Relaxed surfaces of GaB4As5 (I-4)

Miller indices refer to the conventional cell with roughly a = 7.8 Å, c = 5.0 Å. A slab's termination, or an adsorbate's site, needn't be the most stable one. Unless it was free, the lattice is the bulk crystal's, which may come from another functional.

A (120) slab (30 As, 24 B and 6 Ga atoms), relaxed in r2SCAN+rVV10:
60
Lattice="4.9586 0 0 0 17.4649 0 0 0 22.9922" pbc="T T F"
As 3.415 0.097 6.674
As 3.942 10.179 6.946
As 4.006 14.277 6.959
As 3.719 3.504 7.124
As 3.641 6.933 7.142
Ga 2.78 12.243 7.316
B 2.689 1.797 7.532
B 2.753 15.81 7.493
B 2.724 8.673 7.6
B 2.675 5.201 7.676
As 0.999 5.267 8.709
Ga 4.795 17.462 8.711
B 4.935 7.058 8.836
As 1.264 1.893 8.926
B 4.921 3.492 8.887
As 1.186 8.738 8.906
B 4.872 10.437 8.877
B 4.906 13.973 8.889
As 1.299 15.583 8.901
As 1.027 12.212 8.954
As 3.524 10.505 10.477
Ga 2.456 5.243 10.617
As 3.834 7.156 10.604
B 2.46 8.727 10.614
B 2.404 12.28 10.56
As 3.651 13.984 10.586
B 2.405 1.743 10.705
As 3.802 3.316 10.653
B 2.385 15.688 10.692
As 3.497 17.45 10.729
B 4.864 0.031 12.3
As 1.323 12.402 12.34
B 4.884 13.976 12.287
As 1.017 15.733 12.263
As 1.172 1.734 12.406
B 4.884 3.438 12.432
B 4.939 6.992 12.379
As 1.354 8.562 12.389
Ga 4.935 10.475 12.375
As 1.045 5.214 12.515
As 3.506 3.507 14.038
As 3.778 0.136 14.092
B 2.427 1.746 14.103
B 2.393 5.282 14.115
As 3.665 6.981 14.086
B 2.442 12.226 14.105
As 3.743 13.826 14.066
B 2.456 8.66 14.156
As 3.479 10.452 14.283
Ga 2.315 15.721 14.281
B 0.196 10.518 15.316
B 0.244 7.046 15.393
B 0.209 13.921 15.461
B 0.274 17.373 15.5
Ga 0.301 3.475 15.676
As 1.161 8.785 15.85
As 1.24 12.214 15.868
As 1.527 1.441 16.033
As 1.463 5.54 16.046
As 0.936 15.622 16.318

A (312) slab (30 As, 24 B and 6 Ga atoms), relaxed in r2SCAN+rVV10 with the first 20 atoms held:
60
Lattice="6.0539 0 0 1.9924 14.2781 0 0 0 23.0653" pbc="T T F"
As 5.136 3.617 10.47
As 3.036 6.212 10.639
B 7.008 11.44 10.619
B 1.029 2.907 10.657
B 5.071 5.692 10.69
Ga 3.008 8.572 10.662
As 6.839 9.367 10.695
As 5.019 12.142 10.662
B 4.978 14.251 10.683
As 1.082 0.815 10.846
As 2.09 12.189 12.219
As 4.051 0.506 12.389
Ga 4.023 2.866 12.412
As 1.8 3.661 12.445
B 1.969 5.734 12.369
As 6.035 6.436 12.412
B 5.993 8.545 12.433
B 4.036 11.479 12.407
B 2.024 14.265 12.44
As 4.09 9.388 12.596
As 1.234 0.773 6.674
As 5.013 3.132 6.965
As 2.621 6.482 7.046
As 6.956 9.259 7.123
As 5.01 12.155 7.162
Ga 4.775 5.483 7.367
B 0.863 2.576 7.536
B 2.71 8.456 7.599
B 6.779 11.224 7.642
B 4.818 14.173 7.573
As 4.122 9.327 8.691
Ga 0.107 0.088 8.772
B 4.003 2.896 8.863
As 2.022 3.574 8.907
B 1.976 5.68 8.927
B 6.026 8.581 8.926
B 4.056 11.377 8.911
As 2.064 11.987 8.891
As 3.892 0.814 8.984
As 6.113 6.502 9.067
As 3.102 6.476 14.006
B 2.976 0.014 14.119
As 1.025 0.752 14.125
B 0.974 2.854 14.199
B 5.061 5.775 14.175
B 3.026 8.54 14.17
As 7.068 9.104 14.165
As 4.838 12.254 14.163
Ga 7.102 11.485 14.285
As 5.144 3.679 14.388
B 3.853 2.624 15.459
B 5.683 8.441 15.489
B 3.679 11.354 15.525
B 7.888 14.124 15.479
Ga 1.73 5.543 15.729
As 4.043 0.638 15.863
As 3.898 9.335 15.979
As 1.993 3.184 16.058
As 5.614 6.522 16.127
As 2.099 12.304 16.364

A (130) slab (50 As, 40 B and 10 Ga atoms), relaxed in r2SCAN+rVV10:
100
Lattice="4.9586 0 0 0 24.6991 0 0 0 26.2896" pbc="T T F"
As 0.904 23.236 7.204
As 4.797 12.355 7.358
As 1.172 2.133 7.473
As 1.506 5.409 7.72
As 4.095 17.337 7.684
B 0.164 0.345 7.82
As 2.76 13.854 7.789
B 0.274 3.822 8.162
Ga 2.964 19.438 8.172
As 1.639 9.565 8.299
B 2.825 15.787 8.255
Ga 0.403 7.484 8.354
As 4.004 21.761 8.371
B 2.422 23.131 8.683
As 3.416 0.279 8.776
B 0.357 11.132 8.917
B 1.119 12.98 8.903
B 2.456 2.059 9.188
As 3.705 3.705 9.479
B 0.291 14.234 9.609
As 1.298 15.997 9.588
B 0.024 17.676 9.638
B 2.451 5.414 9.659
As 1.161 19.467 9.89
As 3.592 7.182 9.976
B 2.551 8.979 10.144
B 0.057 21.239 10.152
As 3.947 10.578 10.416
As 1.407 22.785 10.44
Ga 2.315 12.324 10.526
Ga 0.011 -0.001 10.634
As 1.379 1.902 10.957
As 3.844 14.155 11.064
B 0.024 3.462 11.175
As 1.114 5.247 11.256
B 2.583 15.78 11.259
As 3.646 17.567 11.255
B 2.513 19.304 11.535
B 0.014 7.005 11.588
As 3.761 20.972 11.822
As 1.279 8.695 11.868
B 4.958 10.361 12.221
B 2.51 22.65 12.171
As 3.578 24.416 12.525
As 1.118 12.086 12.577
B 2.488 1.481 12.709
B 0.031 13.831 12.792
As 3.88 3.036 12.918
As 1.429 15.391 12.97
Ga 2.495 4.94 13.145
Ga 0.061 17.289 13.145
As 1.429 19.187 13.319
As 3.88 6.844 13.372
B 0.031 20.748 13.497
B 2.488 8.399 13.58
As 1.118 22.493 13.712
As 3.578 10.163 13.764
B 2.51 11.929 14.118
B 4.958 24.218 14.069
As 1.279 1.184 14.422
As 3.761 13.607 14.467
B 0.014 2.874 14.701
B 2.513 15.275 14.755
As 1.114 4.632 15.033
As 3.646 17.012 15.034
B 2.583 18.798 15.03
B 0.024 6.418 15.115
As 3.844 20.424 15.225
As 1.379 7.977 15.332
Ga 0.011 9.88 15.655
As 1.407 11.793 15.85
Ga 2.315 22.255 15.764
As 3.947 24.001 15.874
B 2.551 0.901 16.146
B 0.057 13.34 16.138
As 3.592 2.698 16.313
As 1.161 15.111 16.399
B 2.451 4.465 16.63
B 0.024 16.903 16.652
As 1.298 18.582 16.702
B 0.291 20.344 16.68
As 3.705 6.174 16.81
B 2.456 7.82 17.101
B 1.119 21.599 17.386
B 0.357 23.447 17.373
As 3.416 9.601 17.513
B 2.422 11.448 17.607
Ga 0.403 2.395 17.936
As 4.004 12.818 17.919
As 1.639 0.315 17.99
B 2.825 18.792 18.035
B 0.274 6.058 18.127
Ga 2.964 15.14 18.118
B 0.164 9.534 18.469
As 2.76 20.725 18.501
As 1.506 4.471 18.569
As 4.095 17.242 18.605
As 1.172 7.747 18.816
As 4.797 22.224 18.932
As 0.904 11.343 19.086

A (100) slab (30 As, 24 B and 6 Ga atoms), relaxed in r2SCAN+rVV10 with the first 24 atoms held:
60
Lattice="7.8106 0 0 0 9.9172 0 0 0 25.6558" pbc="T T F"
As 0 1.24 10.875
Ga 3.905 2.479 10.875
As 0 6.198 10.875
Ga 3.905 7.438 10.875
As 5.606 3.872 11.736
B 1.509 4.948 11.655
As 5.606 8.831 11.736
B 1.509 9.906 11.655
B 7.031 2.49 12.384
B 7.031 7.449 12.384
As 3.045 1.087 12.576
As 3.045 6.045 12.576
As 0.861 3.566 13.079
As 0.861 8.524 13.079
B 4.685 0.011 13.271
B 4.685 4.97 13.271
As 6.109 1.393 13.92
As 6.109 6.351 13.92
B 2.396 2.468 14.001
B 2.396 7.427 14.001
Ga 0 0 14.781
As 3.905 3.719 14.781
Ga 0 4.959 14.781
As 3.905 8.678 14.781
As 3.604 8.321 7.174
Ga 7.508 0.716 7.415
As 1.896 1.533 7.653
As 1.847 6.56 7.741
B 6.046 2.022 8.093
B 5.154 7.614 8.219
As 7.059 3.648 8.529
B 3.026 9.885 8.484
As 6.93 8.549 8.599
B 2.942 5.342 8.851
As 4.844 5.9 9.147
As 4.696 1.036 9.193
B 0.824 2.465 9.284
B 0.754 7.47 9.35
As 2.192 3.865 10.024
As 2.171 8.837 10.043
B 6.359 4.879 10.1
B 6.296 9.912 10.113
B 5.423 7.436 15.543
As 1.711 1.388 15.633
B 5.354 2.396 15.556
As 1.737 6.353 15.611
B 3.153 4.988 16.306
B 3.08 9.906 16.371
As 6.873 3.42 16.503
As 7.021 8.478 16.467
B 0.964 2.861 16.808
As 4.655 1.168 17.128
As 4.786 6.071 17.055
B 0.879 7.406 17.169
B 6.562 5.135 17.432
B 5.671 9.461 17.568
As 2.058 4.08 17.916
As 2.011 8.969 18
Ga 4.21 8.153 18.243
As 0.3 5.843 18.477
